Relaxed structures from a DFT study of interstitial H in amorphous In-Ga oxide (In:Ga = 1:2)

They can include metastable forms and reference structures, such as a clean host or a free molecule. Learned potentials proposed many of the starting structures, and made any amorphous part.

A periodic cell (Ga48HIn24O108, charge -1), relaxed in r2SCAN:
181
Lattice="13.1035 0 0 0 13.1035 0 0 0 13.1035" pbc="T T T"
O 3.118 9.997 0.023
O 5.413 1.153 0.078
In 9.314 10.415 0.127
O 3.094 12.848 0.056
Ga 4.545 6.147 0.276
O 0.714 8.289 0.445
O 6.456 6.573 0.833
O 0.563 11.216 0.843
O 8.541 8.638 0.869
O 5.934 9.516 1.012
O 10.791 0.776 1.091
Ga 3.424 1.289 1.06
O 6.004 3.501 1.127
O 8.549 2.826 1.218
O 9.63 6.092 1.163
O 3.634 7.769 1.218
O 11.272 3.643 1.264
In 7.777 4.89 1.262
Ga 11.812 5.377 1.444
In 6.89 1.592 1.548
Ga 4.178 9.54 1.514
O 11.067 10.012 1.5
O 9.103 11.783 1.639
Ga 6.941 8.136 1.722
Ga 0.242 2.81 1.84
O 1.875 1.869 2.042
Ga 10.188 2.377 1.954
O 4.28 5.359 1.977
In 10.163 8.018 2.08
O 12.006 7.008 2.296
Ga 0.564 7.862 2.269
In 11.066 12.058 2.307
O 0.286 4.643 2.377
O 4.262 0.964 2.634
O 6.859 12.907 2.56
H 12.432 1.92 2.771
Ga 5.284 3.917 2.817
In 1.293 11.121 2.828
O 3.25 10.201 2.921
Ga 3.606 6.772 2.974
O 1.766 6.803 3.178
Ga 8.163 11.85 3.204
O 7.7 7.754 3.329
O 0.28 9.349 3.308
O 6.932 4.928 3.387
O 12.713 12.362 3.419
O 4.895 8.164 3.453
Ga 2.827 1.61 3.703
O 9.687 2.32 3.738
O 6.519 2.396 3.684
O 3.793 3.321 3.777
O 2.125 12.717 3.895
Ga 0.582 5.451 4.036
In 5.653 0.448 4.136
O 10.141 8.667 4.098
O 7.565 10.414 4.189
O 9.774 12.324 4.16
In 6.27 6.681 4.487
Ga 4.306 9.618 4.489
O 4.31 6 4.633
In 8.073 3.491 4.709
O 4.963 11.432 4.736
Ga 0.422 0.162 4.837
Ga 8.416 8.819 4.798
O 1.376 1.83 4.893
In 12.062 8.907 4.869
O 12.45 4.076 4.984
O 12.817 6.826 5.016
Ga 3.634 4.419 5.233
O 9.752 5.13 5.236
In 10.201 1.062 5.3
O 1.815 4.717 5.335
O 4.009 0.957 5.369
O 7.179 12.84 5.441
In 3.083 12.046 5.641
O 2.848 9.846 5.664
O 11.638 10.838 5.685
Ga 6.528 11.027 5.745
Ga 0.753 3.248 5.825
Ga 9.919 11.325 5.806
O 7.7 7.422 5.915
O 5.709 9.226 5.874
O 12.161 0.952 5.952
Ga 11.339 4.862 6.195
O 1.033 12.224 6.285
O 8.721 2.158 6.382
O 7.284 4.755 6.384
O 8.845 9.96 6.398
Ga 8.7 5.961 6.483
O 4.625 3.708 6.582
Ga 0.364 7.109 6.751
O 12.837 8.813 6.83
Ga 4.547 1.881 6.854
O 9.542 12.743 6.9
Ga 7.728 0.46 7.09
O 2.148 7.436 7.189
O 5.096 6.51 7.29
Ga 5.817 8.267 7.435
Ga 2.672 9.242 7.362
In 12.924 10.895 7.353
O 12.565 5.698 7.476
O 6.061 1.221 7.637
O 0.496 2.841 7.601
O 10.737 3.851 7.628
O 6.765 11.328 7.622
O 3.672 11.99 7.6
Ga 12.709 1.245 7.739
Ga 6.137 4.973 7.813
Ga 3.358 6.295 7.962
O 9.707 6.259 7.962
O 3.212 1.649 8.143
Ga 9.565 2.494 8.156
O 2.5 4.706 8.156
Ga 8.318 10.19 8.22
O 4.242 8.978 8.354
O 1.514 10.152 8.488
O 11.091 1.401 8.556
O 7.182 8.739 8.55
Ga 2.62 13.086 8.692
O 0.707 0.083 8.791
O 8.384 1.133 8.81
In 0.489 4.524 8.941
In 5.122 11.333 9.003
O 11.691 11.318 9.005
O 5.597 3.79 9.07
O 9.807 9.131 9.083
Ga 10.447 4.92 9.22
O 7.08 6.008 9.152
In 3.573 3.311 9.349
In 8.682 7.416 9.386
O 8.739 11.465 9.513
In 10.27 12.895 9.495
In 6.514 1.89 9.635
O 9.076 3.681 9.611
O 3.684 6.6 9.753
O 0.734 6.37 10.11
Ga 11.024 9.986 10.111
O 3.455 12.222 10.106
O 11.973 4.179 10.221
Ga 1.168 9.806 10.232
Ga 4.169 8.409 10.278
O 6.186 12.841 10.35
O 10.263 6.315 10.569
O 5.231 9.939 10.565
Ga 0.419 0.023 10.684
O 4.605 2.104 10.749
O 2.059 4.02 10.698
O 12.623 9.041 10.699
Ga 2.347 5.902 10.867
Ga 7.794 12.188 10.937
O 1.749 1.193 11.04
O 2.417 8.686 10.966
O 11.803 0.308 11.13
In 6.512 5.92 11.117
In 12.201 6.931 11.259
O 0.997 11.38 11.251
O 9.148 0.221 11.422
Ga 8.728 3.417 11.439
O 7.971 7.65 11.429
O 7.083 2.662 11.518
In 4.417 0.182 11.567
O 5.146 7.556 11.729
O 10.81 10.721 11.806
Ga 1.845 2.706 12.042
O 10.357 2.712 11.991
In 6.491 9.155 12.038
Ga 11.916 3.737 12.109
O 5.051 4.838 12.059
O 8.288 5.088 12.19
O 7.618 10.865 12.152
Ga 10.572 0.881 12.37
Ga 5.263 2.99 12.427
Ga 9.398 6.785 12.417
O 2.722 6.347 12.557
O 10.889 7.965 12.621
O 12.215 5.449 12.729
Ga 2.014 11.444 12.839
O 0.248 2.845 12.949
Ga 2.444 8.191 12.853
O 3.367 2.781 13.047
In 12.344 9.743 12.96

A periodic cell (Ga48HIn24O108, charge -1), relaxed in HSE06:
181
Lattice="13.1035 0 0 0 13.1035 0 0 0 13.1035" pbc="T T T"
O 3.13 9.99 0.024
O 3.124 12.841 0.04
O 5.425 1.163 0.095
In 9.311 10.443 0.123
Ga 4.53 6.143 0.286
O 0.722 8.308 0.461
O 6.444 6.575 0.817
O 0.592 11.211 0.835
O 8.557 8.69 0.885
O 5.925 9.505 0.991
O 10.774 0.793 1.084
Ga 3.464 1.268 1.063
O 6.007 3.508 1.138
O 9.533 6.148 1.147
O 8.54 2.84 1.239
O 11.24 3.699 1.244
O 3.626 7.761 1.214
In 7.769 4.9 1.258
Ga 11.952 5.351 1.444
Ga 4.178 9.523 1.523
O 11.076 10.038 1.493
In 6.893 1.611 1.572
O 9.107 11.789 1.64
Ga 6.963 8.137 1.681
Ga 0.304 2.772 1.832
Ga 10.193 2.409 1.946
O 1.908 1.835 2.045
O 4.279 5.363 1.984
In 10.192 8.014 2.033
O 12.024 6.987 2.276
Ga 0.569 7.872 2.28
In 11.059 12.079 2.304
O 0.344 4.6 2.392
O 6.878 12.934 2.582
O 4.269 0.929 2.651
H 12.425 1.914 2.714
Ga 5.293 3.934 2.823
In 1.287 11.121 2.823
O 3.241 10.209 2.913
Ga 3.601 6.77 2.978
O 1.764 6.794 3.169
Ga 8.167 11.853 3.201
O 7.646 7.792 3.318
O 0.276 9.353 3.316
O 6.932 4.937 3.396
O 12.708 12.37 3.406
O 4.847 8.171 3.455
Ga 2.843 1.589 3.712
O 9.704 2.342 3.738
O 6.531 2.401 3.701
O 3.811 3.305 3.768
O 2.114 12.692 3.917
Ga 0.602 5.444 4.049
O 10.141 8.639 4.06
In 5.66 0.45 4.151
O 7.586 10.434 4.212
O 9.771 12.34 4.153
In 6.262 6.71 4.47
Ga 4.285 9.622 4.492
O 4.328 5.987 4.625
In 8.077 3.506 4.711
Ga 0.418 0.149 4.84
Ga 8.423 8.816 4.777
O 4.951 11.422 4.754
O 1.376 1.818 4.883
In 12.041 8.905 4.855
O 12.467 4.082 4.99
O 12.833 6.831 4.998
Ga 3.649 4.407 5.218
In 10.209 1.074 5.284
O 1.831 4.697 5.325
O 9.758 5.113 5.259
O 4.012 0.945 5.376
O 7.151 12.836 5.473
O 2.842 9.85 5.677
O 11.61 10.824 5.681
In 3.072 12.041 5.658
Ga 0.764 3.236 5.819
Ga 6.513 11.014 5.752
Ga 9.898 11.336 5.8
O 12.16 0.962 5.944
O 7.727 7.402 5.871
O 5.703 9.192 5.852
Ga 11.344 4.839 6.203
O 1.008 12.211 6.291
O 8.737 2.173 6.371
O 7.3 4.744 6.423
O 8.853 9.956 6.4
Ga 8.704 5.958 6.489
O 4.601 3.694 6.577
Ga 0.356 7.109 6.733
O 12.816 8.806 6.803
Ga 4.544 1.88 6.859
O 9.534 12.772 6.866
Ga 7.744 0.528 7.062
O 2.136 7.426 7.182
O 5.095 6.505 7.319
In 12.903 10.873 7.337
Ga 5.788 8.279 7.437
Ga 2.651 9.229 7.363
O 12.566 5.699 7.464
O 6.059 1.221 7.638
O 0.486 2.847 7.594
O 10.747 3.85 7.645
O 6.712 11.238 7.627
O 3.642 11.995 7.614
Ga 12.708 1.248 7.735
Ga 6.159 4.992 7.849
Ga 3.35 6.294 7.969
O 9.69 6.25 7.984
O 3.217 1.656 8.156
Ga 9.578 2.495 8.166
O 2.487 4.712 8.183
Ga 8.299 10.166 8.213
O 4.216 8.961 8.348
O 11.088 1.38 8.55
O 7.188 8.693 8.526
O 1.479 10.122 8.482
Ga 2.615 0.001 8.708
O 0.708 0.104 8.8
O 8.378 1.157 8.797
In 0.477 4.531 8.936
O 5.583 3.771 9.046
O 11.682 11.298 8.993
In 5.107 11.356 9.003
O 9.777 9.126 9.121
Ga 10.445 4.922 9.233
O 7.081 5.988 9.209
In 3.572 3.316 9.351
In 8.671 7.403 9.403
O 8.728 11.484 9.465
In 10.281 12.881 9.493
In 6.509 1.897 9.629
O 9.091 3.678 9.618
O 3.656 6.61 9.756
O 0.716 6.358 10.125
Ga 11.023 9.974 10.114
O 3.473 12.257 10.111
O 11.975 4.184 10.227
Ga 1.156 9.804 10.234
Ga 4.156 8.41 10.274
O 6.189 12.85 10.35
O 5.226 9.939 10.532
O 10.266 6.317 10.587
Ga 0.418 0.023 10.688
O 2.07 4.016 10.707
O 12.617 9.037 10.708
O 4.61 2.116 10.756
Ga 2.334 5.897 10.867
Ga 7.8 12.187 10.906
O 2.411 8.699 10.97
O 11.803 0.295 11.133
O 1.733 1.195 11.056
In 6.515 5.947 11.166
O 1.014 11.383 11.246
In 12.194 6.929 11.27
O 9.166 0.199 11.402
Ga 8.721 3.423 11.435
O 7.969 7.663 11.446
O 7.085 2.655 11.507
In 4.439 0.202 11.569
O 5.149 7.575 11.71
O 10.81 10.696 11.81
Ga 1.855 2.705 12.047
O 10.354 2.716 11.992
In 6.471 9.179 12.018
Ga 11.912 3.741 12.123
O 5.057 4.844 12.075
O 7.631 10.859 12.118
O 8.278 5.082 12.185
Ga 10.569 0.888 12.361
Ga 5.268 2.996 12.432
Ga 9.387 6.792 12.424
O 2.723 6.357 12.549
O 10.905 7.948 12.648
O 12.273 5.448 12.726
Ga 2.038 11.439 12.831
Ga 2.443 8.196 12.853
O 0.258 2.854 12.96
In 12.346 9.747 12.971
O 3.373 2.761 13.053
